Relaxed structures: P63/mmc Pt2B(0001) on P21 HfZrO4(102) [ferroelectric hafnia (210)]

8 cells of Pt2B(0001) on 1 of HfZrO4(102), with [1-100] along [010]; the film is strained by −0.1% and −2.8% in the plane and +1.7% along its normal. The learned potential PET-MAD placed the film on the substrate, for up to three pairs of terminations. DFT then relaxed up to 6 Å on each side of the interface, with the rest of the substrate held and the rest of the film rigid, and the same atoms of each slab alone.

The interface (24 B, 16 Hf, 64 O, 48 Pt and 16 Zr atoms), relaxed in r2SCAN+rVV10:
168
Lattice="5.0603 0 0 0 11.3636 0 0 0 48" pbc="T T F"
O 3.863 0.816 7.275
O 4.167 6.34 7.251
Hf 4.895 10.657 7.941
O 3.683 9.043 8.041
Zr 2.976 5.015 8.065
O 4.101 3.392 8.24
O 1.099 8.945 8.215
O 1.585 3.357 8.324
O 1.571 0.053 8.639
Hf 2.758 1.746 8.674
Zr 4.928 7.431 8.772
O 1.618 6.195 8.977
Zr 2.411 9.535 9.657
O 4.12 10.899 9.743
O 4.08 5.517 9.789
Hf 0.184 3.65 9.934
O 3.896 2.052 10.355
O 3.73 8.04 10.486
O 1.351 1.99 10.569
O 1.188 7.996 10.684
O 1.826 4.446 10.98
Hf 2.453 6.366 11.007
Zr 0.037 0.485 11.329
O 1.762 10.671 11.296
O 4.407 3.862 11.998
Zr 2.586 2.762 12.085
Hf 5.035 8.244 12.351
O 4.311 10.126 12.362
O 3.782 6.528 12.657
O 1.254 6.458 12.812
O 3.784 1.19 12.862
O 1.252 1.119 13.017
O 1.805 8.882 13.29
Hf 2.516 10.784 13.313
O 1.832 3.837 13.628
Zr 5.04 4.938 13.603
Zr 2.51 7.18 14.398
O 4.362 8.28 14.373
Hf 5.046 1.334 14.688
O 4.335 3.236 14.711
O 3.782 10.998 14.984
O 1.254 10.928 15.139
O 3.784 5.66 15.189
O 1.252 5.589 15.344
O 1.805 1.988 15.616
Hf 2.516 3.89 15.64
Zr 5.04 9.408 15.93
O 1.832 8.307 15.955
Zr 2.51 0.286 16.725
O 4.362 1.387 16.699
Hf 5.046 5.804 17.014
O 4.335 7.706 17.038
O 3.782 4.105 17.311
O 1.254 4.034 17.465
O 3.784 10.13 17.516
O 1.252 10.059 17.67
O 1.805 6.458 17.943
Hf 2.516 8.36 17.967
O 1.832 1.414 18.282
Zr 5.04 2.514 18.256
O 4.362 5.857 19.026
Zr 2.51 4.756 19.051
Hf 5.046 10.274 19.341
O 4.335 0.813 19.365
O 3.782 8.575 19.638
O 3.784 3.236 19.842
O 1.254 8.504 19.792
O 1.256 3.166 20.024
Hf 2.515 1.457 20.297
O 1.792 10.928 20.298
O 1.852 5.831 20.65
Zr 0.019 6.949 20.572
Zr 2.547 9.219 21.357
O 4.322 10.359 21.361
Hf 5.015 3.352 21.668
O 4.333 5.25 21.677
O 3.749 1.712 21.961
O 1.228 1.618 22.125
O 3.84 7.704 22.106
O 1.315 7.616 22.302
Hf 2.63 5.978 22.702
O 1.593 4.126 22.862
Zr 5.041 0.097 22.973
O 1.682 10.138 22.983
O 4.209 3.479 23.698
Zr 2.461 2.246 23.761
Hf 0.161 7.894 23.947
O 4.186 9.652 24.035
O 4.032 6.297 24.266
O 3.732 0.767 24.371
O 1.478 6.254 24.43
O 1.255 0.688 24.585
Zr 0.291 4.701 24.794
Hf 2.532 10.489 24.867
O 1.42 8.816 25.326
O 1.745 3.323 25.362
Pt 4.24 1.691 27.448
Pt 1.78 3.123 27.392
Pt 1.533 8.766 27.374
Pt 1.631 0.248 27.479
Pt 4.333 4.541 27.477
Pt 1.722 5.937 27.457
Pt 4.175 7.36 27.466
Pt 4.023 10.212 27.477
B 2.568 1.661 28.811
B 2.573 4.568 28.848
B 2.526 7.38 28.828
B 5.008 0.249 28.879
B 5.039 3.073 28.865
B 0.032 5.983 28.887
B 4.945 8.789 28.875
B 2.468 10.248 28.886
Pt 1.655 3.111 30.129
Pt 1.597 8.784 30.121
Pt 1.626 0.306 30.313
Pt 4.162 1.676 30.332
Pt 4.198 4.538 30.274
Pt 1.666 5.958 30.319
Pt 4.153 7.352 30.328
Pt 4.151 10.232 30.302
Pt 0.012 0.258 32.678
Pt 2.542 1.678 32.678
Pt 0.012 3.099 32.678
Pt 2.542 4.519 32.678
Pt 0.012 5.94 32.678
Pt 2.542 7.36 32.678
Pt 0.012 8.781 32.678
Pt 2.542 10.201 32.678
B 1.673 0.257 34.092
B 4.204 1.678 34.092
B 1.673 3.098 34.092
B 4.204 4.519 34.092
B 1.673 5.939 34.092
B 4.204 7.359 34.092
B 1.673 8.78 34.092
B 4.204 10.2 34.092
Pt 0.012 0.257 35.504
Pt 2.542 1.677 35.504
Pt 0.012 3.098 35.504
Pt 2.542 4.518 35.504
Pt 0.012 5.939 35.504
Pt 2.542 7.359 35.504
Pt 0.012 8.78 35.504
Pt 2.542 10.2 35.504
Pt 1.657 0.259 37.909
Pt 4.187 1.679 37.909
Pt 1.657 3.099 37.909
Pt 4.187 4.52 37.909
Pt 1.657 5.94 37.909
Pt 4.187 7.361 37.909
Pt 1.657 8.781 37.909
Pt 4.187 10.202 37.909
B 5.052 0.254 39.384
B 2.522 1.675 39.384
B 5.052 3.095 39.384
B 2.522 4.516 39.384
B 5.052 5.936 39.384
B 2.522 7.356 39.384
B 5.052 8.777 39.384
B 2.522 10.197 39.384
Pt 1.657 0.249 40.761
Pt 4.188 1.669 40.761
Pt 1.657 3.09 40.761
Pt 4.188 4.51 40.761
Pt 1.657 5.931 40.761
Pt 4.188 7.351 40.761
Pt 1.657 8.772 40.761
Pt 4.188 10.192 40.761

The strained slab of P63/mmc Pt2B(0001) alone (24 B and 48 Pt atoms), relaxed in r2SCAN+rVV10:
72
Lattice="5.0603 0 0 0 11.3636 0 0 0 26.88" pbc="T T F"
Pt 1.758 0.225 6.751
Pt 4.289 1.645 6.751
Pt 1.761 3.066 6.75
Pt 4.293 4.486 6.75
Pt 1.763 5.906 6.75
Pt 4.292 7.326 6.751
Pt 1.76 8.747 6.75
Pt 4.289 10.167 6.751
B 0.096 0.226 8.146
B 2.625 1.646 8.147
B 0.096 3.066 8.146
B 2.627 4.487 8.146
B 0.096 5.908 8.146
B 2.626 7.329 8.146
B 0.096 8.749 8.146
B 2.625 10.17 8.146
Pt 1.758 0.227 9.616
Pt 4.287 1.647 9.615
Pt 1.756 3.068 9.615
Pt 4.285 4.489 9.615
Pt 1.755 5.909 9.614
Pt 4.285 7.33 9.615
Pt 1.756 8.749 9.615
Pt 4.288 10.17 9.615
Pt 0.119 0.237 12.027
Pt 2.649 1.657 12.027
Pt 0.119 3.078 12.027
Pt 2.649 4.498 12.027
Pt 0.119 5.919 12.027
Pt 2.649 7.339 12.027
Pt 0.119 8.76 12.027
Pt 2.649 10.18 12.027
B 1.781 0.236 13.441
B 4.311 1.657 13.441
B 1.781 3.077 13.441
B 4.311 4.498 13.441
B 1.781 5.918 13.441
B 4.311 7.339 13.441
B 1.781 8.759 13.441
B 4.311 10.179 13.441
Pt 0.119 0.236 14.853
Pt 2.649 1.657 14.853
Pt 0.119 3.077 14.853
Pt 2.649 4.497 14.853
Pt 0.119 5.918 14.853
Pt 2.649 7.338 14.853
Pt 0.119 8.759 14.853
Pt 2.649 10.179 14.853
Pt 1.764 0.238 17.258
Pt 4.294 1.658 17.258
Pt 1.764 3.079 17.258
Pt 4.294 4.499 17.258
Pt 1.764 5.92 17.258
Pt 4.294 7.34 17.258
Pt 1.764 8.76 17.258
Pt 4.294 10.181 17.258
B 0.098 0.233 18.733
B 2.629 1.654 18.733
B 0.098 3.074 18.733
B 2.629 4.495 18.733
B 0.098 5.915 18.733
B 2.629 7.336 18.733
B 0.098 8.756 18.733
B 2.629 10.177 18.733
Pt 1.765 0.228 20.11
Pt 4.295 1.649 20.11
Pt 1.765 3.069 20.11
Pt 4.295 4.49 20.11
Pt 1.765 5.91 20.11
Pt 4.295 7.33 20.11
Pt 1.765 8.751 20.11
Pt 4.295 10.171 20.11
